Relaxed structures: Fm-3m Co(111) on R-3m RbSmS2(0001)

6 cells of Co(111) on 2 of RbSmS2(0001), with [1-21] along [11-20]; the film is strained by −3.5% and −3.5% in the plane and +3.9% along its normal. The learned potential PET-MAD placed the film on the substrate, for up to three pairs of terminations. DFT then relaxed up to 6 Å on each side of the interface, with the rest of the substrate held and the rest of the film rigid, and the same atoms of each slab alone.

The interface (36 Co, 6 Rb, 12 S and 6 Sm atoms), relaxed in r2SCAN+rVV10:
60
Lattice="-2.0691 3.5839 0 -6.2074 -3.5839 0 0 0 50.4" pbc="T T F"
Rb -4.17 -0.019 7.273
S -6.199 -1.188 9.329
S -2.087 -1.204 9.291
Sm -2.056 1.201 10.713
Sm -4.164 -2.402 10.767
S -4.125 0.01 12.189
S -0.019 -0.009 12.186
Rb -6.207 -1.195 14.483
Rb -2.069 -1.195 14.483
S -4.138 -2.389 16.793
S -2.069 1.195 16.793
Sm -4.138 0 18.299
Sm 0 0 18.299
S -6.207 -1.195 19.805
S -2.069 -1.195 19.805
Rb -4.138 -2.389 22.115
Rb -2.069 1.195 22.115
S -6.194 -3.571 24.342
S -4.154 -0.004 24.332
Sm -2.058 -1.183 25.826
Sm -6.226 -1.199 25.884
S -4.123 -2.373 27.303
S -2.087 1.19 27.28
Rb -4.132 0.017 29.424
Co -4.287 -2.34 32.692
Co -6.356 -1.147 32.687
Co -2.222 -1.148 32.697
Co -4.29 0.049 32.738
Co -0.15 0.045 32.678
Co -2.221 1.24 32.69
Co -4.975 -1.16 34.734
Co -7.042 0.035 34.715
Co -2.901 0.038 34.737
Co -4.976 1.235 34.739
Co -0.833 1.229 34.714
Co -2.902 2.425 34.718
Co -5.66 -2.359 36.79
Co -3.592 -1.161 36.795
Co -5.661 0.032 36.792
Co -1.52 0.032 36.79
Co -3.59 1.228 36.792
Co -1.52 2.42 36.787
Co -4.278 -2.363 38.855
Co -6.347 -1.168 38.855
Co -2.208 -1.168 38.855
Co -4.277 0.027 38.855
Co -0.139 0.027 38.855
Co -2.208 1.221 38.855
Co -4.967 -1.168 40.955
Co -7.036 0.027 40.955
Co -2.898 0.027 40.955
Co -4.967 1.221 40.955
Co -0.829 1.221 40.955
Co -2.898 2.416 40.955
Co -5.657 -2.363 43.056
Co -3.588 -1.168 43.056
Co -5.657 0.027 43.056
Co -1.519 0.027 43.056
Co -3.588 1.221 43.056
Co -1.519 2.416 43.056

The slab of R-3m RbSmS2(0001) alone (6 Rb, 12 S and 6 Sm atoms), relaxed in r2SCAN+rVV10:
24
Lattice="-2.0691 3.5839 0 -6.2074 -3.5839 0 0 0 35.84" pbc="T T F"
Rb -4.17 -0.019 6.9
S -2.087 -1.204 8.919
S -6.199 -1.188 8.956
Sm -2.056 1.201 10.34
Sm -4.164 -2.402 10.394
S -4.125 0.01 11.817
S -0.019 -0.009 11.813
Rb -6.207 -1.195 14.11
Rb -2.069 -1.195 14.11
S -4.138 -2.389 16.421
S -2.069 1.195 16.421
Sm -4.138 0 17.926
Sm 0 0 17.926
S -6.207 -1.195 19.432
S -2.069 -1.195 19.432
Rb -4.138 -2.389 21.743
Rb -2.069 1.195 21.743
S -6.189 -3.573 24.045
S -4.158 -0.011 24.037
Sm -2.051 -1.184 25.513
Sm -6.229 -1.207 25.572
S -2.082 1.187 27.023
S -4.124 -2.381 27.064
Rb -4.111 0.016 29.025

The strained slab of Fm-3m Co(111) alone (36 Co atoms), relaxed in r2SCAN+rVV10:
36
Lattice="-2.0691 3.5839 0 -6.2074 -3.5839 0 0 0 24" pbc="T T F"
Co -4.29 -2.341 6.889
Co -6.359 -1.146 6.889
Co -2.221 -1.146 6.889
Co -4.29 0.049 6.889
Co -0.152 0.049 6.889
Co -2.221 1.243 6.889
Co -4.974 -1.157 8.909
Co -7.043 0.037 8.909
Co -2.905 0.037 8.909
Co -4.974 1.232 8.909
Co -0.835 1.232 8.909
Co -2.905 2.427 8.909
Co -5.663 -2.353 10.982
Co -3.593 -1.159 10.982
Co -5.663 0.036 10.982
Co -1.524 0.036 10.982
Co -3.593 1.23 10.982
Co -1.524 2.425 10.982
Co -4.284 -2.352 13.05
Co -6.353 -1.157 13.05
Co -2.215 -1.157 13.05
Co -4.284 0.038 13.05
Co -0.146 0.038 13.05
Co -2.215 1.232 13.05
Co -4.974 -1.157 15.151
Co -7.043 0.038 15.151
Co -2.905 0.038 15.151
Co -4.974 1.232 15.151
Co -0.836 1.232 15.151
Co -2.905 2.427 15.151
Co -5.664 -2.352 17.251
Co -3.594 -1.157 17.251
Co -5.664 0.038 17.251
Co -1.525 0.038 17.251
Co -3.594 1.232 17.251
Co -1.525 2.427 17.251
